Relaxed crystal structures

Sc3Pt7Si4 (C2/m), relaxed in r2SCAN:
{"group": "C2/m", "cell": {"a": 15.028, "b": 3.904, "c": 9.147, "beta": 124.03}, "sites": [["Sc", "2a", 0, 0, 0], ["Sc", "4i", 0.3292, 0, 0.3337], ["Pt", "2c", 0, 0, 0.5], ["Pt", "4i", 0.1689, 0, 0.4221], ["Pt", "4i", 0.3045, 0, 0.9578], ["Pt", "4i", 0.4917, 0, 0.7333], ["Si", "4i", 0.1118, 0, 0.8253], ["Si", "4i", 0.3307, 0, 0.7309]]}
